Relaxed structures from a DFT study of these cases:
- tetrakis(tert-butoxo)hafnium adsorbed on a full inhibitor layer of ethanol (bound by EtOH + OH* → C2H5O* + H2O; 5.9 per nm²) on amorphous HfO2 with 6.7 OH per nm²
- the reaction [C2H5O]* + Hf(OtBu)4 → OtBu* + [C2H5O]Hf(OtBu)3 (Hf(OtBu)4 = tetrakis(tert-butoxo)hafnium) at a full inhibitor layer of ethanol (bound by EtOH + OH* → C2H5O* + H2O; 5.9 per nm²) on amorphous HfO2 with 6.7 OH per nm²
- the reaction O-H* + Hf(OtBu)4 → O-Hf(OtBu)3* + tBuOH (Hf(OtBu)4 = tetrakis(tert-butoxo)hafnium) at a full inhibitor layer of ethanol (bound by EtOH + OH* → C2H5O* + H2O; 5.9 per nm²) on amorphous HfO2 with 6.7 OH per nm²
- tetrakis(tert-butoxo)hafnium adsorbed on a full inhibitor layer of ethanol (bound by EtOH + OH* → C2H5O* + H2O; 5.9 per nm²), less one molecule per cell, on amorphous HfO2 with 6.7 OH per nm²
- the reaction [C2H5O]* + Hf(OtBu)4 → OtBu* + [C2H5O]Hf(OtBu)3 (Hf(OtBu)4 = tetrakis(tert-butoxo)hafnium) at a full inhibitor layer of ethanol (bound by EtOH + OH* → C2H5O* + H2O; 5.9 per nm²), less one molecule per cell, on amorphous HfO2 with 6.7 OH per nm²
- the reaction O-H* + Hf(OtBu)4 → O-Hf(OtBu)3* + tBuOH (Hf(OtBu)4 = tetrakis(tert-butoxo)hafnium) at a full inhibitor layer of ethanol (bound by EtOH + OH* → C2H5O* + H2O; 5.9 per nm²), less one molecule per cell, on amorphous HfO2 with 6.7 OH per nm²

They can include metastable forms and reference structures, such as a clean host or a free molecule. Learned potentials proposed many of the starting structures, and made any amorphous part.

A slab (C28H74Hf29O67), relaxed in r2SCAN+rVV10 with the first 49 atoms held:
198
Lattice="11.0452 0 0 -0.3012 10.8186 0 0 0 35" pbc="T T F"
H 3.936 6.808 6
O 4.147 7.473 6.655
H 0.503 1.544 7.021
H 2.618 3.776 7.005
O 1.034 0.885 7.479
O 1.971 3.436 7.627
H 6.892 8.544 7.691
O 1.544 9.102 7.869
O 9.528 8.735 8.066
Hf 3.057 7.979 8.209
H 4.377 10.627 8.22
O 2.018 6.307 8.3
O 4.565 9.685 8.311
O 6.901 8.257 8.61
Hf -0.088 9.996 8.559
O 10.165 4.413 8.75
Hf 2.333 1.742 8.914
O 4.261 1.958 8.916
Hf 1.026 4.792 8.981
H 6.879 6.044 8.958
O 9.872 0.572 9.287
O 6.962 5.309 9.578
O 7.571 2.533 9.751
Hf 8.725 8.243 9.782
O 1.72 0.124 9.932
Hf 5.617 9.168 10.042
O 1.548 3.061 10.13
Hf 8.717 4.309 10.109
O 3.958 7.954 10.117
Hf 5.618 2.347 10.356
O 9.403 6.454 10.389
O 10.53 9.066 10.431
O 5.564 0.263 10.567
Hf 8.797 1.012 10.78
O 7.66 9.826 10.836
O 0.983 5.385 10.872
O 5.046 4.194 10.951
O 6.887 7.56 10.973
O 9.74 2.813 11.216
Hf 6.206 5.764 11.69
O 1.466 8.172 11.661
Hf 0.733 10.249 11.7
Hf -0.152 6.857 11.828
Hf 0.517 3.438 11.92
O 7.726 4.499 11.956
O 4.279 2.079 12.061
O 6.846 1.814 12.203
Hf 3.387 7.977 12.179
O 5.192 9.052 12.168
O 9.97 0.18 12.261
O 4.174 6.119 12.348
O 1.001 1.493 12.358
Hf 5.158 0.297 12.634
O 10.283 5.04 12.587
O 2.786 10.19 12.551
Hf 4.036 3.961 12.815
O 9.407 8.106 12.804
Hf 7.379 8.683 12.751
O 2.069 4 13.155
O 6.75 6.882 13.459
O 6.711 10.462 13.478
Hf 7.477 3.148 13.587
O 5.799 4.307 13.617
O 0.447 9.914 13.733
O 0.402 6.87 13.903
Hf 10.784 1.072 13.995
O -0.061 3.161 14.211
O 3.016 8.116 14.245
O 8.856 1.746 14.289
O 4.469 0.052 14.535
Hf 10.245 5.151 14.569
Hf 10.156 8.609 14.748
O 8.296 4.705 14.827
Hf 2.247 10.09 14.761
O 3.86 2.797 14.885
H 5.693 4.995 14.935
O 7.909 8.746 14.874
O 6.533 1.878 15.012
Hf 7.887 0.148 15.14
O 1.539 1.238 15.102
Hf 1.872 3.349 15.126
O 3.22 5.216 15.134
Hf 7.473 6.653 15.381
Hf 1.932 6.795 15.351
O 9.605 10.521 15.384
O 9.507 6.839 15.599
O 0.759 5.041 15.812
O 5.807 5.449 15.848
O 0.994 8.628 15.866
Hf 4.847 1.451 15.952
O 6.491 0.023 16.714
O 3.076 10.798 16.69
H 7.839 3.194 17.005
Hf 4.197 4.873 16.962
H 5.987 9.979 17.096
O 2.515 3.514 17.194
O 2.927 6.615 17.213
O 7.104 7.338 17.214
O 5.174 2.94 17.429
H 8.435 8.905 17.407
H 2.974 8.583 17.748
H 2.024 1.045 17.831
C 2.619 0.127 17.888
H 7.295 4.64 17.858
C 7.482 3.571 17.966
C 7.914 8.152 18.02
H 1.609 10.114 17.963
H 0.798 2.837 18.105
H 1.012 4.587 18.12
H 9.577 6.788 18.109
C 1.54 3.636 18.238
C 2.955 7.61 18.239
H 10.14 1.355 18.254
H 9.84 10.409 18.262
H 8.609 0.472 18.426
C 6.23 2.84 18.401
H 6.453 1.777 18.551
H 0.831 7.641 18.59
C 9.669 0.473 18.695
H 8.27 3.432 18.71
O 4.879 5.41 18.695
H 7.287 8.72 18.726
C 8.94 7.348 18.797
H 3.883 7.496 18.797
H 4.208 1.042 19.026
C 3.56 0.162 19.074
H 3.895 10.094 19.086
C 1.757 7.492 19.15
H 5.854 3.241 19.348
H 9.563 8.011 19.403
H 8.445 6.646 19.47
H 5.773 7.051 19.535
C 2.173 3.54 19.608
H 1.725 6.508 19.624
H 2.691 2.59 19.744
C 5.585 5.991 19.749
H 2.897 4.342 19.754
H 6.573 5.518 19.821
H 1.807 8.246 19.942
H 3.016 0.201 20.019
C 9.82 0.475 20.211
H 0.843 1.12 20.178
H 0.318 10.181 20.2
H 1.402 3.631 20.379
H 8.205 1.874 20.547
H 9.804 2.636 20.456
C 0.241 0.309 20.592
O 8.79 10.193 20.739
C 9.258 1.758 20.813
H 10.479 6.06 20.814
H 5.861 0.357 20.902
H 3.866 6.299 21.026
C 4.858 5.842 21.072
H 4.308 8.954 21.204
H 4.738 4.788 21.332
H 8.237 5.016 21.256
H 0.353 0.31 21.679
C 5.597 0.61 21.931
H 4.657 1.168 21.92
H 9.337 1.723 21.902
C 10.683 6.051 21.886
H 5.424 6.335 21.866
H 0.15 5.119 22.138
H 0.305 6.885 22.116
C 4.082 9.247 22.231
H 3.112 9.751 22.244
H 6.378 1.258 22.337
C 8.435 5.036 22.329
O 8.759 7.401 22.313
Hf 8.301 9.276 22.373
H 8.869 4.076 22.616
C 9.381 6.182 22.672
O 6.406 9.458 22.705
H 4.014 8.343 22.838
C 5.179 10.16 22.772
H 7.485 5.16 22.853
O 9.282 10.139 23.767
H 10.556 1.781 23.979
H 0.805 10.672 24.027
C 9.661 6.204 24.172
C 4.91 10.507 24.232
H 4.263 0.221 24.341
H 10.313 7.045 24.418
H 10.147 5.28 24.494
H 6.012 0.322 24.62
H 8.727 6.315 24.727
H 8.987 1.667 24.796
H 4.867 9.596 24.831
C 10.041 1.389 24.859
H 0.411 9.206 24.938
C 0.312 10.293 24.925
C 9.884 10.69 24.922
H 10.472 1.858 25.746
H 0.825 10.699 25.799
C 9.165 10.129 26.144
H 8.108 10.401 26.114
H 9.24 9.04 26.153
H 9.599 10.516 27.068

A slab (C28H74Hf29O67), relaxed in r2SCAN+rVV10 with the first 49 atoms held:
198
Lattice="11.0452 0 0 -0.3012 10.8186 0 0 0 35" pbc="T T F"
H 3.936 6.808 6
O 4.147 7.473 6.655
H 0.503 1.544 7.021
H 2.618 3.776 7.005
O 1.034 0.885 7.479
O 1.971 3.436 7.627
H 6.892 8.544 7.691
O 1.544 9.102 7.869
O 9.528 8.735 8.066
Hf 3.057 7.979 8.209
H 4.377 10.627 8.22
O 2.018 6.307 8.3
O 4.565 9.685 8.311
O 6.901 8.257 8.61
Hf -0.088 9.996 8.559
O 10.165 4.413 8.75
Hf 2.333 1.742 8.914
O 4.261 1.958 8.916
Hf 1.026 4.792 8.981
H 6.879 6.044 8.958
O 9.872 0.572 9.287
O 6.962 5.309 9.578
O 7.571 2.533 9.751
Hf 8.725 8.243 9.782
O 1.72 0.124 9.932
Hf 5.617 9.168 10.042
O 1.548 3.061 10.13
Hf 8.717 4.309 10.109
O 3.958 7.954 10.117
Hf 5.618 2.347 10.356
O 9.403 6.454 10.389
O 10.53 9.066 10.431
O 5.564 0.263 10.567
Hf 8.797 1.012 10.78
O 7.66 9.826 10.836
O 0.983 5.385 10.872
O 5.046 4.194 10.951
O 6.887 7.56 10.973
O 9.74 2.813 11.216
Hf 6.206 5.764 11.69
O 1.466 8.172 11.661
Hf 0.733 10.249 11.7
Hf -0.152 6.857 11.828
Hf 0.517 3.438 11.92
O 7.726 4.499 11.956
O 4.279 2.079 12.061
O 6.846 1.814 12.203
Hf 3.387 7.977 12.179
O 5.192 9.052 12.168
O 9.811 0.166 12.35
O 0.874 1.428 12.314
O 4.222 6.111 12.361
O 2.812 10.182 12.542
O 10.268 5.013 12.558
Hf 5.097 0.284 12.692
Hf 4.049 3.997 12.841
O 9.412 8.088 12.803
Hf 7.369 8.669 12.759
O 2.096 3.707 13.135
O 6.79 6.832 13.428
Hf 7.537 3.217 13.495
O 6.641 10.411 13.577
O 5.804 4.057 13.734
O 0.451 9.898 13.704
O 0.484 6.794 13.823
Hf 10.669 1.04 14.001
O 10.872 3.095 14.19
O 3.094 8.101 14.225
O 8.574 1.669 14.465
Hf 10.31 5.123 14.541
O 4.439 0.174 14.633
Hf 10.254 8.562 14.739
O 8.322 4.714 14.812
O 3.297 5.103 14.786
Hf 2.27 10.075 14.754
O 7.929 8.64 14.93
O 1.491 1.186 14.994
H 5.155 6.229 14.977
Hf 1.888 3.201 15.139
O 3.89 2.718 15.316
Hf 2.036 6.705 15.301
Hf 7.61 10.729 15.251
Hf 7.588 6.592 15.423
O 9.664 10.446 15.421
O 9.643 6.795 15.523
O 0.857 4.969 15.727
O 5.614 6.049 15.816
O 1.032 8.517 15.787
Hf 4.754 1.197 16.546
H 8.783 3.045 16.538
O 6.522 0.26 16.555
O 5.958 3.056 16.638
Hf 4.36 4.493 16.566
O 2.776 10.651 16.729
O 3.105 6.426 16.99
H 1.095 0.286 17.1
O 2.533 3.48 17.144
H 8.241 1.586 17.392
C 8.295 2.671 17.435
H -0.083 3.18 17.401
O 7.751 6.735 17.395
H 10.044 5.288 17.647
H 3.301 8.374 17.629
C 2.026 0.175 17.662
C 6.947 3.305 17.658
H 7.085 4.386 17.738
H 9.52 7.741 17.758
C 3.497 7.361 17.996
H 8.521 10.302 17.984
H 2.291 1.143 18.083
H 4.575 7.263 18.139
C 8.856 6.997 18.223
H 6.303 9.214 18.206
H 8.909 2.915 18.302
C 0.463 3.074 18.341
C 1.766 3.838 18.289
H 1.563 4.911 18.259
H 1.172 9.05 18.38
O 4.591 1.33 18.523
H 0.603 2.015 18.542
O 4.697 4.726 18.452
H 6.546 2.952 18.608
C 9.651 5.755 18.551
H 6.619 0.663 18.693
C 1.535 9.999 18.771
H 10.87 3.485 19.124
H 9.031 5.028 19.08
H 1.668 7.151 19.11
C 8.652 10.354 19.068
H 2.384 3.616 19.16
H 10.5 6.009 19.193
H 8.512 7.436 19.165
H 9.433 0.485 19.316
C 2.746 7.111 19.28
C 6.461 9.098 19.28
H 9.328 9.545 19.348
H 2.456 9.839 19.331
H 6.915 8.129 19.446
H 6.837 5.792 19.458
H 0.79 10.396 19.467
O 6.865 0.633 19.636
H 2.988 6.135 19.694
C 5.038 4.681 19.795
H 5.496 9.117 19.787
C 7.33 10.22 19.812
H 5.514 3.719 20.039
H 5.468 6.762 19.974
H 2.998 7.881 20.006
C 5.979 5.818 20.13
H 4.135 4.727 20.419
Hf 4.669 1.179 20.55
H 0.29 2.003 20.749
H 1.481 4.257 20.841
H 7.504 3.824 20.857
O 2.964 2.007 21.05
H 6.324 5.787 21.162
H 8.353 2.335 21.269
C 7.609 10.09 21.296
O 4.142 10.187 21.268
H 8.048 9.112 21.503
H 8.615 0.038 21.621
H 4.154 7.456 21.578
C 0.678 1.757 21.737
C 7.872 3.221 21.686
H 1.99 8.727 21.707
H 0.817 0.677 21.789
C 1.815 3.987 21.842
O 5.795 2.036 21.881
H 6.688 10.192 21.867
C 2.005 2.476 21.989
H 2.75 4.51 22.053
H 8.621 3.805 22.229
H 5.65 8.192 22.163
C 4.586 8.072 22.363
H 10.978 2.047 22.482
H 5.38 4.496 22.458
C 3.894 9.432 22.457
C 6.728 2.801 22.613
H 1.064 4.339 22.553
C 2.388 9.226 22.593
H 1.88 10.183 22.697
C 6.004 4.014 23.208
H 4.475 7.537 23.309
H 7.821 1.09 23.388
C 2.477 2.2 23.416
H 2.158 8.613 23.467
H 2.475 1.133 23.633
H 3.489 2.582 23.551
H 6.714 4.747 23.598
H 5.544 10.179 23.646
H 4.414 0.382 23.699
C 4.454 10.168 23.673
C 7.287 1.963 23.762
H 5.358 3.698 24.029
H 1.819 2.69 24.137
H 6.478 1.625 24.411
H 7.98 2.561 24.36
H 4.143 9.671 24.594

A slab (C24H64Hf29O66), relaxed in r2SCAN+rVV10 with the first 49 atoms held:
183
Lattice="11.0452 0 0 -0.3012 10.8186 0 0 0 35" pbc="T T F"
H 3.936 6.808 6
O 4.147 7.473 6.655
H 0.503 1.544 7.021
H 2.618 3.776 7.005
O 1.034 0.885 7.479
O 1.971 3.436 7.627
H 6.892 8.544 7.691
O 1.544 9.102 7.869
O 9.528 8.735 8.066
Hf 3.057 7.979 8.209
H 4.377 10.627 8.22
O 2.018 6.307 8.3
O 4.565 9.685 8.311
O 6.901 8.257 8.61
Hf -0.088 9.996 8.559
O 10.165 4.413 8.75
Hf 2.333 1.742 8.914
O 4.261 1.958 8.916
Hf 1.026 4.792 8.981
H 6.879 6.044 8.958
O 9.872 0.572 9.287
O 6.962 5.309 9.578
O 7.571 2.533 9.751
Hf 8.725 8.243 9.782
O 1.72 0.124 9.932
Hf 5.617 9.168 10.042
O 1.548 3.061 10.13
Hf 8.717 4.309 10.109
O 3.958 7.954 10.117
Hf 5.618 2.347 10.356
O 9.403 6.454 10.389
O 10.53 9.066 10.431
O 5.564 0.263 10.567
Hf 8.797 1.012 10.78
O 7.66 9.826 10.836
O 0.983 5.385 10.872
O 5.046 4.194 10.951
O 6.887 7.56 10.973
O 9.74 2.813 11.216
Hf 6.206 5.764 11.69
O 1.466 8.172 11.661
Hf 0.733 10.249 11.7
Hf -0.152 6.857 11.828
Hf 0.517 3.438 11.92
O 7.726 4.499 11.956
O 4.279 2.079 12.061
O 6.846 1.814 12.203
Hf 3.387 7.977 12.179
O 5.192 9.052 12.168
O 9.82 0.164 12.346
O 0.875 1.433 12.31
O 4.222 6.105 12.37
O 2.815 10.182 12.541
O 10.274 5.014 12.571
Hf 5.102 0.283 12.69
Hf 7.374 8.674 12.749
Hf 4.039 3.997 12.823
O 9.415 8.08 12.794
O 2.096 3.693 13.148
O 6.777 6.833 13.429
Hf 7.539 3.215 13.496
O 6.647 10.413 13.557
O 5.781 4.005 13.74
O 0.457 9.894 13.704
O 0.466 6.81 13.839
Hf 10.685 1.045 14.002
O 10.878 3.103 14.218
O 3.091 8.099 14.22
O 8.591 1.67 14.444
O 4.438 0.182 14.631
Hf 10.296 5.127 14.558
Hf 10.258 8.548 14.742
O 8.311 4.704 14.831
O 3.285 5.058 14.823
Hf 2.266 10.092 14.758
H 5.177 6.031 14.923
O 7.951 8.644 14.889
O 1.506 1.196 14.982
Hf 1.893 3.231 15.174
Hf 7.638 10.719 15.226
Hf 2.046 6.715 15.309
Hf 7.558 6.61 15.408
O 9.69 10.445 15.424
O 3.861 2.691 15.46
O 9.617 6.794 15.566
O 0.848 4.998 15.736
O 5.624 5.93 15.781
O 1.039 8.517 15.798
O 6.544 0.207 16.499
H 8.661 2.7 16.513
Hf 4.802 1.147 16.556
Hf 4.345 4.476 16.643
O 5.937 3.022 16.725
O 2.763 10.681 16.737
O 3.135 6.462 16.991
H 1.08 0.323 17.089
O 2.465 3.571 17.224
O 7.523 7.004 17.338
C 8.249 2.534 17.508
H 10.921 3.261 17.463
H 3.297 8.429 17.586
H 8.861 8.549 17.649
C 2.012 0.243 17.654
H 8.136 1.465 17.695
C 6.953 3.276 17.71
H 7.156 4.353 17.712
H 2.259 1.236 18.032
H 10.105 6.419 17.983
C 3.516 7.429 17.975
H 1.462 5.118 18.146
H 4.599 7.358 18.109
H 8.958 2.921 18.235
C 8.386 7.71 18.19
C 1.679 4.061 18.306
C 0.383 3.297 18.43
H 1.198 9.13 18.418
O 4.68 1.211 18.547
O 4.711 4.751 18.524
H 6.549 3.016 18.689
H 0.523 2.273 18.783
C 9.475 6.825 18.776
C 1.526 10.098 18.792
H 7.794 8.162 18.999
H 10.758 3.811 19.122
H 1.697 7.226 19.106
H 2.283 3.969 19.213
H 9.038 5.993 19.333
C 2.776 7.201 19.271
H 2.439 9.967 19.373
H 6.85 5.89 19.54
H 10.105 7.401 19.461
H 0.749 10.486 19.458
H 3.026 6.235 19.7
C 5.045 4.776 19.871
H 5.467 6.882 19.961
H 3.027 7.985 19.985
H 5.541 3.836 20.158
C 5.967 5.938 20.177
H 8.915 2.604 20.316
H 7.801 3.977 20.432
Hf 4.833 1.135 20.486
H 4.138 4.828 20.491
H 0.975 3.277 20.976
C 8.396 3.268 21.008
H 6.421 8.46 21.049
O 6.542 1.753 21.168
H 6.274 5.941 21.225
O 4.392 10.125 21.163
O 3.376 2.129 21.289
H 1.037 0.885 21.546
H 9.143 3.826 21.577
H 2.115 4.423 21.704
H 4.189 7.451 21.68
H 6.954 9.957 21.817
H 8.888 0.765 21.942
C 7.518 2.44 21.94
C 1.519 3.526 21.885
C 6.372 9.048 21.964
C 2.412 2.363 22.305
C 4.923 9.405 22.279
H 6.13 4.019 22.445
C 1.572 1.1 22.474
C 4.087 8.15 22.507
H 3.033 8.416 22.609
H 2.209 0.244 22.703
C 8.402 1.425 22.663
H 0.793 3.749 22.67
H 6.823 8.469 22.774
C 6.806 3.33 22.954
H 9.179 1.945 23.227
H 0.839 1.219 23.275
H 5.649 0.417 23.358
H 7.823 0.817 23.359
H 4.407 7.645 23.422
H 3.744 3.613 23.451
H 7.525 3.913 23.533
C 4.849 10.279 23.53
C 3.135 2.72 23.601
H 6.217 2.724 23.645
H 3.808 10.47 23.797
H 3.786 1.905 23.917
H 2.419 2.92 24.401
H 5.333 9.789 24.377

A slab (C12H38Hf28O63), relaxed in r2SCAN+rVV10 with the first 49 atoms held:
141
Lattice="11.0452 0 0 -0.3012 10.8186 0 0 0 30" pbc="T T F"
H 3.936 6.808 6
O 4.147 7.473 6.655
H 0.503 1.544 7.021
H 2.618 3.776 7.005
O 1.034 0.885 7.479
O 1.971 3.436 7.627
H 6.892 8.544 7.691
O 1.544 9.102 7.87
O 9.528 8.735 8.066
Hf 3.057 7.979 8.209
H 4.377 10.627 8.22
O 2.018 6.307 8.3
O 4.565 9.685 8.312
O 6.901 8.257 8.61
Hf -0.088 9.996 8.559
O 10.165 4.413 8.75
Hf 2.333 1.742 8.914
O 4.261 1.958 8.916
Hf 1.026 4.792 8.981
H 6.879 6.044 8.958
O 9.872 0.572 9.287
O 6.962 5.309 9.578
O 7.571 2.533 9.751
Hf 8.725 8.243 9.782
O 1.72 0.124 9.932
Hf 5.617 9.168 10.042
O 1.548 3.061 10.13
Hf 8.717 4.309 10.109
O 3.958 7.954 10.117
Hf 5.618 2.347 10.356
O 9.403 6.454 10.389
O 10.53 9.066 10.431
O 5.564 0.263 10.567
Hf 8.797 1.012 10.78
O 7.66 9.826 10.836
O 0.983 5.385 10.872
O 5.046 4.194 10.951
O 6.887 7.56 10.973
O 9.74 2.813 11.216
Hf 6.206 5.764 11.69
O 1.466 8.172 11.661
Hf 0.733 10.249 11.7
Hf -0.152 6.857 11.828
Hf 0.517 3.438 11.92
O 7.726 4.499 11.956
O 4.279 2.079 12.061
O 6.846 1.814 12.203
Hf 3.387 7.977 12.179
O 5.192 9.052 12.168
O 9.968 0.181 12.262
O 0.999 1.493 12.356
O 4.173 6.12 12.35
Hf 5.159 0.298 12.632
O 10.28 5.038 12.586
O 2.785 10.19 12.551
Hf 4.037 3.959 12.82
O 9.406 8.105 12.805
Hf 7.375 8.676 12.755
O 2.067 4.003 13.156
O 6.754 6.88 13.472
O 6.711 10.46 13.476
Hf 7.47 3.153 13.588
O 5.798 4.314 13.622
O 0.444 9.914 13.73
O 0.399 6.871 13.897
Hf 10.782 1.071 13.993
O -0.061 3.16 14.213
O 3.019 8.113 14.242
O 8.855 1.752 14.29
O 4.474 0.04 14.536
Hf 10.244 5.154 14.566
Hf 10.155 8.613 14.744
O 8.292 4.72 14.841
Hf 2.249 10.084 14.756
O 3.857 2.788 14.864
O 7.912 8.749 14.876
O 6.527 1.879 15.009
H 5.682 5.031 14.959
Hf 7.885 0.152 15.135
O 1.542 1.232 15.095
Hf 1.866 3.343 15.124
O 3.219 5.211 15.14
Hf 1.926 6.793 15.343
Hf 7.493 6.662 15.414
O 9.605 10.526 15.389
O 9.526 6.841 15.61
O 0.76 5.046 15.802
Hf 4.839 1.446 15.944
O 5.798 5.476 15.869
O 0.995 8.628 15.853
O 6.495 0.026 16.708
O 3.075 10.779 16.698
Hf 4.178 4.87 16.964
H 7.836 3.259 17.111
H 6.008 9.979 17.092
O 2.527 3.485 17.169
O 2.89 6.609 17.22
O 7.238 7.293 17.283
O 5.163 2.936 17.417
H 1.917 1.007 17.7
H 0.209 2.227 17.682
H 9.021 9.326 17.684
C 2.54 0.122 17.842
H 10.851 3.955 17.76
H 2.956 8.534 17.898
H 1.559 10.084 17.902
H 7.24 4.648 18.027
C 7.438 3.576 18.078
H 9.052 6.873 18.171
H 0.624 7.708 18.223
C 0.345 3.149 18.256
C 2.772 7.536 18.301
C 8.138 7.459 18.349
C 6.181 2.807 18.424
C 1.815 3.491 18.41
H 6.417 1.742 18.532
C 8.52 8.913 18.564
H 8.198 3.398 18.844
O 4.756 5.327 18.757
H 7.637 9.523 18.773
H 1.913 4.481 18.87
C 1.405 7.47 18.948
H 3.555 7.314 19.025
C 3.37 0.248 19.103
H 4.014 1.132 19.058
H 2.307 2.776 19.079
H 10.947 2.989 19.242
H 3.706 10.19 19.244
H 7.681 7.065 19.267
H 5.762 3.157 19.371
H 1.211 6.477 19.36
H 9.206 9.005 19.411
H 1.344 8.194 19.766
H 2.726 0.349 19.98
C 5.228 5.769 19.99
H 5.382 6.858 19.967
H 6.214 5.321 20.183
H 3.293 5.864 20.947
H 4.125 4.315 21.137
C 4.268 5.398 21.107
H 4.653 5.724 22.075

A slab (C28H74Hf29O67), relaxed in r2SCAN+rVV10 with the first 49 atoms held:
198
Lattice="11.0452 0 0 -0.3012 10.8186 0 0 0 35" pbc="T T F"
H 3.936 6.808 6
O 4.147 7.473 6.655
H 0.503 1.544 7.021
H 2.618 3.776 7.005
O 1.034 0.885 7.479
O 1.971 3.436 7.627
H 6.892 8.544 7.691
O 1.544 9.102 7.869
O 9.528 8.735 8.066
Hf 3.057 7.979 8.209
H 4.377 10.627 8.22
O 2.018 6.307 8.3
O 4.565 9.685 8.311
O 6.901 8.257 8.61
Hf -0.088 9.996 8.559
O 10.165 4.413 8.75
Hf 2.333 1.742 8.914
O 4.261 1.958 8.916
Hf 1.026 4.792 8.981
H 6.879 6.044 8.958
O 9.872 0.572 9.287
O 6.962 5.309 9.578
O 7.571 2.533 9.751
Hf 8.725 8.243 9.782
O 1.72 0.124 9.932
Hf 5.617 9.168 10.042
O 1.548 3.061 10.13
Hf 8.717 4.309 10.109
O 3.958 7.954 10.117
Hf 5.618 2.347 10.356
O 9.403 6.454 10.389
O 10.53 9.066 10.431
O 5.564 0.263 10.567
Hf 8.797 1.012 10.78
O 7.66 9.826 10.836
O 0.983 5.385 10.872
O 5.046 4.194 10.951
O 6.887 7.56 10.973
O 9.74 2.813 11.216
Hf 6.206 5.764 11.69
O 1.466 8.172 11.661
Hf 0.733 10.249 11.7
Hf -0.152 6.857 11.828
Hf 0.517 3.438 11.92
O 7.726 4.499 11.956
O 4.279 2.079 12.061
O 6.846 1.814 12.203
Hf 3.387 7.977 12.179
O 5.192 9.052 12.168
O 9.971 0.182 12.255
O 1.009 1.496 12.334
O 4.175 6.128 12.352
Hf 5.167 0.302 12.637
O 10.258 5.044 12.555
O 2.789 10.176 12.567
Hf 4.038 3.947 12.802
O 9.398 8.102 12.789
Hf 7.367 8.676 12.758
O 2.074 4.108 13.183
O 6.743 6.883 13.476
O 6.708 10.47 13.469
Hf 7.423 3.174 13.591
O 5.77 4.341 13.634
O 0.439 9.903 13.726
O 0.398 6.867 13.903
Hf 10.768 1.077 13.972
O -0.064 3.159 14.143
O 8.833 1.777 14.301
O 2.98 8.074 14.279
O 4.47 0.042 14.546
Hf 10.213 5.151 14.526
Hf 10.126 8.608 14.725
Hf 2.255 10.053 14.738
O 3.809 2.781 14.772
O 8.259 4.717 14.844
O 7.906 8.758 14.86
O 1.538 1.237 15.035
O 6.47 1.899 14.989
Hf 7.877 0.172 15.126
Hf 1.859 3.328 15.111
H 5.473 5.135 15.237
Hf 7.46 6.633 15.419
Hf 1.843 6.781 15.437
O 9.598 10.542 15.36
O 3.25 5.249 15.469
O 9.504 6.827 15.565
O 0.719 5.025 15.744
Hf 4.779 1.494 15.92
O 0.95 8.608 15.873
O 5.707 5.58 16.088
O 6.484 0.093 16.684
H 7.641 3.338 16.719
O 2.995 10.79 16.692
H 10.411 3.276 16.834
H 0.177 1.71 17.043
H 5.254 8.052 17.009
H 6.03 10.074 17.131
H 0.968 10.746 17.099
O 2.343 3.426 17.187
O 7.384 7.371 17.241
Hf 4.023 4.991 17.316
O 5.048 3.072 17.377
H 9.488 9.177 17.362
C -0.047 2.664 17.52
O 2.38 6.353 17.514
C 2.204 0.201 17.597
H 3.621 8.1 17.673
H 2.157 1.264 17.803
C 7.435 3.583 17.759
H 7.355 4.669 17.853
C 4.673 7.987 17.93
C 1.197 3.371 18.052
H 0.229 7.894 18.065
H 8.04 9.836 18.121
H -0.154 6.181 18.239
C 8.82 9.074 18.217
H 6.372 1.813 18.349
C 6.19 2.89 18.258
H 0.921 4.39 18.325
C 8.223 7.679 18.311
H 10.359 2.448 18.38
H 8.283 3.262 18.362
H 9.029 6.944 18.371
O 4.868 6.671 18.491
H 4.744 10.035 18.532
C 0.384 7.017 18.692
H 2.007 9.176 18.669
C 1.846 6.683 18.798
C 5.067 9.062 18.905
C 1.992 10.239 18.881
H 3.356 2.219 19.023
H 1.499 2.843 18.953
H 6.138 9.07 19.086
H 9.41 9.312 19.105
H 5.919 3.272 19.24
H 2.42 7.506 19.235
H 7.657 7.592 19.249
H 2.012 5.84 19.465
H 1.104 10.449 19.486
H 2.869 10.502 19.466
O 4.061 4.608 19.701
H 9.2 4.69 19.735
H -0.044 7.204 19.679
H 4.563 8.923 19.865
C 3.608 2.219 20.079
H 4.604 1.782 20.18
H 7.935 2.582 20.299
H 1.426 4.102 20.345
H 7.33 10.177 20.433
Hf 5.287 6.269 20.519
H 2.91 1.574 20.616
C 3.564 3.629 20.664
O 6.722 4.936 20.742
H 9.049 6.125 20.743
C 9.115 5.041 20.765
H 8.963 8.269 20.865
C 2.158 4.015 21.138
C 7.953 2.921 21.334
H 10.021 4.753 21.305
O 6.4 7.712 21.299
C 7.869 4.45 21.423
C 6.917 10.082 21.439
H 5.854 10.322 21.4
H 1.19 7.487 21.456
H 2.815 9.323 21.465
H 2.221 4.972 21.644
O 3.717 6.76 21.592
H 5.425 3.282 21.737
H 8.89 2.582 21.784
H 1.796 3.267 21.849
H 7.138 2.433 21.869
C 4.409 3.588 21.945
C 8.663 8.386 21.905
C 7.162 8.68 22.008
H 7.711 0.005 22.07
H 4.369 9.165 22.289
H 9.231 9.216 22.331
H 8.935 7.482 22.449
C 3.302 8.986 22.383
H 4.416 4.548 22.468
C 1.52 7.279 22.474
H 3.957 2.861 22.625
C 3.032 7.497 22.593
H 1.226 6.263 22.738
C 7.783 4.851 22.895
H 7.677 5.931 22.979
H 0.996 7.962 23.147
H 2.912 9.58 23.213
H 6.913 4.384 23.362
H 8.675 4.54 23.444
C 6.786 8.668 23.493
H 5.771 9.022 23.66
H 6.872 7.66 23.901
C 3.509 7.02 23.962
H 3.263 5.963 24.089
H 4.588 7.136 24.053
H 7.465 9.318 24.051
H 3.026 7.58 24.766
